Relaxed crystal structures

Ni3NbO6 (P-3m1), relaxed in r2SCAN+U:
{"group": "P-3m1", "cell": {"a": 5.465, "c": 4.225}, "sites": [["Ni", "3e", 0.5, 0, 0], ["Nb", "1b", 0, 0, 0.5], ["O", "6i", 0.1738, 0.8262, 0.2375]]}

Ni3NbO6 (R3), relaxed in r2SCAN+U:
{"group": "R3", "cell": {"a": 5.053, "c": 13.848}, "sites": [["Nb", "3a", 0, 0, 0.152], ["Ni", "3a", 0, 0, 0.3531], ["Ni", "3a", 0, 0, 0.655], ["Ni", "3a", 0, 0, 0.8585], ["O", "9b", 0.3007, 0.005, 0.2576], ["O", "9b", 0.6857, -0.0009, 0.7599]]}

Ni3NbO6 (C2), relaxed in r2SCAN+U:
{"group": "C2", "cell": {"a": 5.276, "b": 8.82, "c": 5.252, "beta": 112.93}, "sites": [["Ni", "2a", 0, 0, 0], ["Nb", "2a", 0, 0.3354, 0], ["Ni", "2a", 0, 0.6672, 0], ["Ni", "2b", 0, 0.5053, 0.5], ["O", "4c", 0.2211, 0.4882, 0.2455], ["O", "4c", 0.2396, 0.1528, 0.2037], ["O", "4c", 0.2478, 0.8499, 0.207]]}

Ni3NbO6 (R-3), relaxed in r2SCAN+U:
{"group": "R-3", "cell": {"a": 5.043, "c": 55.567}, "sites": [["Ni", "6c", 0, 0, 0.0345], ["Ni", "6c", 0, 0, 0.0862], ["Ni", "6c", 0, 0, 0.1638], ["Ni", "6c", 0, 0, 0.2142], ["Ni", "6c", 0, 0, 0.2899], ["Ni", "6c", 0, 0, 0.3357], ["Nb", "6c", 0, 0, 0.4087], ["Nb", "6c", 0, 0, 0.4632], ["O", "18f", 0.3067, 0.9905, 0.0604], ["O", "18f", 0.6797, 0.9921, 0.1881], ["O", "18f", 0.2959, 0.985, 0.3149], ["O", "18f", 0.7058, -0.0011, 0.436]]}

Ni3NbO6 (P-1), relaxed in r2SCAN+U:
{"group": "P-1", "cell": {"a": 5.765, "b": 5.057, "c": 28.512, "alpha": 84.41, "beta": 87.19, "gamma": 89.82}, "sites": [["Ni", "2i", 0.1529, 0.25, 0], ["Ni", "2i", 0.5884, 0.1144, 0.2449], ["Ni", "2i", 0.2945, 0.6197, 0.2445], ["Ni", "2i", 0.0448, 0.7492, 0.3293], ["Ni", "2i", 0.5443, 0.7476, 0.3292], ["Ni", "2i", 0.2861, 0.2457, 0.3299], ["Ni", "2i", 0.7928, 0.2586, 0.3289], ["Ni", "2i", 0.5167, 0.3792, 0.4146], ["Ni", "2i", 0.2652, 0.8762, 0.4149], ["Ni", "2i", 0.7736, 0.8776, 0.4145], ["Ni", "1b", 0, 0, 0.5], ["Ni", "1f", 0.5, 0, 0.5], ["Ni", "2i", 0.2463, 0.5016, 0.5005], ["Nb", "2i", 0.3015, 0.7053, 0.0782], ["Nb", "2i", 0.661, 0.2047, 0.078], ["Nb", "2i", 0.7817, 0.6545, 0.1678], ["Nb", "2i", 0.1382, 0.1547, 0.1681], ["O", "2i", 0.3815, 0.3983, 0.0464], ["O", "2i", 0.5959, 0.8979, 0.0464], ["O", "2i", 0.108, 0.8891, 0.0387], ["O", "2i", 0.873, 0.3888, 0.0386], ["O", "2i", 0.0954, 0.5092, 0.1259], ["O", "2i", 0.8439, 0.0094, 0.1258], ["O", "2i", 0.5971, 0.5114, 0.1203], ["O", "2i", 0.3453, 0.0117, 0.1203], ["O", "2i", 0.8441, 0.3143, 0.2], ["O", "2i", 0.0597, 0.8143, 0.1996], ["O", "2i", 0.5686, 0.7938, 0.2072], ["O", "2i", 0.331, 0.2936, 0.2076], ["O", "2i", 0.0659, 0.4536, 0.2956], ["O", "2i", 0.5228, 0.411, 0.2912], ["O", "2i", 0.3273, 0.9176, 0.2901], ["O", "2i", 0.7902, 0.9258, 0.2953], ["O", "2i", 0.0411, 0.0407, 0.3662], ["O", "2i", 0.5174, 0.0791, 0.3724], ["O", "2i", 0.2939, 0.5891, 0.3681], ["O", "2i", 0.7604, 0.5828, 0.3698], ["O", "2i", 0.0083, 0.7212, 0.4617], ["O", "2i", 0.5097, 0.6831, 0.4564], ["O", "2i", 0.2695, 0.167, 0.4629], ["O", "2i", 0.7357, 0.172, 0.4605]]}

Ni3NbO6 (P21/c), relaxed in r2SCAN+U:
{"group": "P2_1/c", "cell": {"a": 5.137, "b": 14.089, "c": 5.849, "beta": 89.5}, "sites": [["Ni", "4e", 0.2519, -0.0014, 0.1285], ["Ni", "4e", 0.2412, 0.0012, 0.6222], ["Ni", "4e", 0.0659, 0.1712, 0.8523], ["Nb", "4e", 0.5496, 0.1798, 0.1615], ["O", "4e", 0.9104, 0.072, 0.646], ["O", "4e", 0.8776, 0.0839, 0.0969], ["O", "4e", 0.4178, 0.0758, 0.3525], ["O", "4e", 0.3957, 0.0808, 0.9029], ["O", "4e", 0.7213, 0.2547, 0.3814], ["O", "4e", 0.245, 0.2559, 0.6161]]}

Ni3NbO6 (P21/c), relaxed in r2SCAN+U:
{"group": "P2_1/c", "cell": {"a": 5.988, "b": 4.97, "c": 14.409, "beta": 77.92}, "sites": [["Ni", "2a", 0, 0, 0], ["Ni", "2b", 0.5, 0, 0], ["Ni", "4e", 0.2496, 0.5004, -0.0042], ["Ni", "4e", 0.6715, 0.135, 0.1726], ["Nb", "4e", 0.1836, 0.1404, 0.1784], ["O", "4e", 0.963, 0.2972, 0.0807], ["O", "4e", 0.4431, 0.3236, 0.0887], ["O", "4e", 0.1909, 0.8523, 0.0743], ["O", "4e", 0.7308, 0.8508, 0.0715], ["O", "4e", 0.8945, -0.0344, 0.246], ["O", "4e", 0.3707, -0.0407, 0.2409]]}

Ni3NbO6 (Pbcn), relaxed in r2SCAN+U:
{"group": "Pbcn", "cell": {"a": 28.167, "b": 5.788, "c": 5.091}, "sites": [["Ni", "8d", 0.043, 0.6262, 0.8993], ["Ni", "8d", 0.0454, 0.1243, 0.9109], ["Ni", "8d", 0.1285, 0.6453, 0.2216], ["Nb", "8d", 0.2051, 0.1763, 0.2186], ["O", "4c", 0, 0.1424, 0.25], ["O", "4c", 0, 0.6054, 0.25], ["O", "8d", 0.078, 0.1471, 0.5683], ["O", "8d", 0.0818, 0.6004, 0.5462], ["O", "8d", 0.173, 0.8923, 0.3965], ["O", "8d", 0.1658, 0.6188, 0.8775], ["O", "8d", 0.2472, 0.1276, 0.5506]]}

Ni3NbO6 (P-1), relaxed in r2SCAN+U:
{"group": "P-1", "cell": {"a": 5.834, "b": 5.121, "c": 14.324, "alpha": 95.29, "beta": 89.03, "gamma": 90.14}, "sites": [["Nb", "2i", 0.1754, 0.2373, 0.0067], ["Nb", "2i", 0.6682, 0.2973, 0.1656], ["Ni", "2i", 0.3459, 0.7924, 0.1606], ["Ni", "2i", 0.6346, 0.0362, 0.3348], ["Ni", "2i", 0.3731, 0.5373, 0.3342], ["Ni", "2i", 0.1298, 0.0276, 0.3361], ["Ni", "2i", 0.8902, 0.5402, 0.3407], ["Ni", "2i", 0.6344, 0.7493, 0.5008], ["O", "2i", 0.8773, 0.4386, 0.0724], ["O", "2i", 0.1089, 0.9474, 0.0739], ["O", "2i", 0.6275, 0.9436, 0.0843], ["O", "2i", 0.3804, 0.4207, 0.0865], ["O", "2i", 0.1476, 0.6776, 0.2627], ["O", "2i", 0.6068, 0.625, 0.2401], ["O", "2i", 0.4167, 0.139, 0.2429], ["O", "2i", 0.8688, 0.1739, 0.2522], ["O", "2i", 0.8517, 0.8936, 0.4056], ["O", "2i", 0.4074, 0.9032, 0.4085], ["O", "2i", 0.6039, 0.403, 0.4067], ["O", "2i", 0.1524, 0.3823, 0.404]]}

Ni3NbO6 (P2/c), relaxed in r2SCAN+U:
{"group": "P2/c", "cell": {"a": 14.317, "b": 5.825, "c": 5.101, "beta": 95.94}, "sites": [["Ni", "2e", 0, 0.1342, 0.25], ["Ni", "2f", 0.5, 0.3514, 0.25], ["Ni", "4g", 0.1612, 0.3803, 0.4689], ["Ni", "4g", 0.1672, 0.1275, 0.9737], ["Nb", "4g", 0.3481, 0.1762, 0.712], ["O", "4g", 0.0923, 0.0986, 0.6017], ["O", "4g", 0.0955, 0.3497, 0.1109], ["O", "4g", 0.2446, 0.3546, 0.8275], ["O", "4g", 0.2558, 0.0997, 0.3813], ["O", "4g", 0.4092, 0.1099, 0.0584], ["O", "4g", 0.4221, 0.3832, 0.5637]]}

Ni3NbO6 (Pna21), relaxed in r2SCAN+U:
{"group": "Pna2_1", "cell": {"a": 5.115, "b": 5.844, "c": 14.148}, "sites": [["Ni", "4a", 0.2521, 0.8773, 0], ["Ni", "4a", 0.2544, 0.3702, 0.9965], ["Ni", "4a", 0.5705, 0.3917, 0.3327], ["Nb", "4a", 0.5653, 0.9228, 0.1831], ["O", "4a", 0.9194, 0.3985, 0.0777], ["O", "4a", 0.8701, 0.85, 0.0882], ["O", "4a", 0.7318, 0.1345, 0.2542], ["O", "4a", 0.2367, 0.8601, 0.2433], ["O", "4a", 0.592, 0.3982, 0.9292], ["O", "4a", 0.6039, 0.8482, 0.9237]]}

Ni3NbO6 (C2/c), relaxed in r2SCAN+U:
{"group": "C2/c", "cell": {"a": 28.725, "b": 5.833, "c": 5.052, "beta": 98.22}, "sites": [["Ni", "4e", 0, 0.1299, 0.25], ["Ni", "4e", 0, 0.63, 0.25], ["Ni", "8f", 0.0843, 0.3559, 0.1419], ["Ni", "8f", 0.2413, 0.3709, 0.2499], ["Nb", "8f", 0.1593, 0.1751, 0.6978], ["O", "8f", 0.0335, 0.1381, 0.9577], ["O", "8f", 0.0385, 0.3971, 0.4216], ["O", "8f", 0.1215, 0.382, 0.8306], ["O", "8f", 0.1292, 0.1095, 0.339], ["O", "8f", 0.208, 0.1093, 0.0255], ["O", "8f", 0.2088, 0.3587, 0.5774]]}
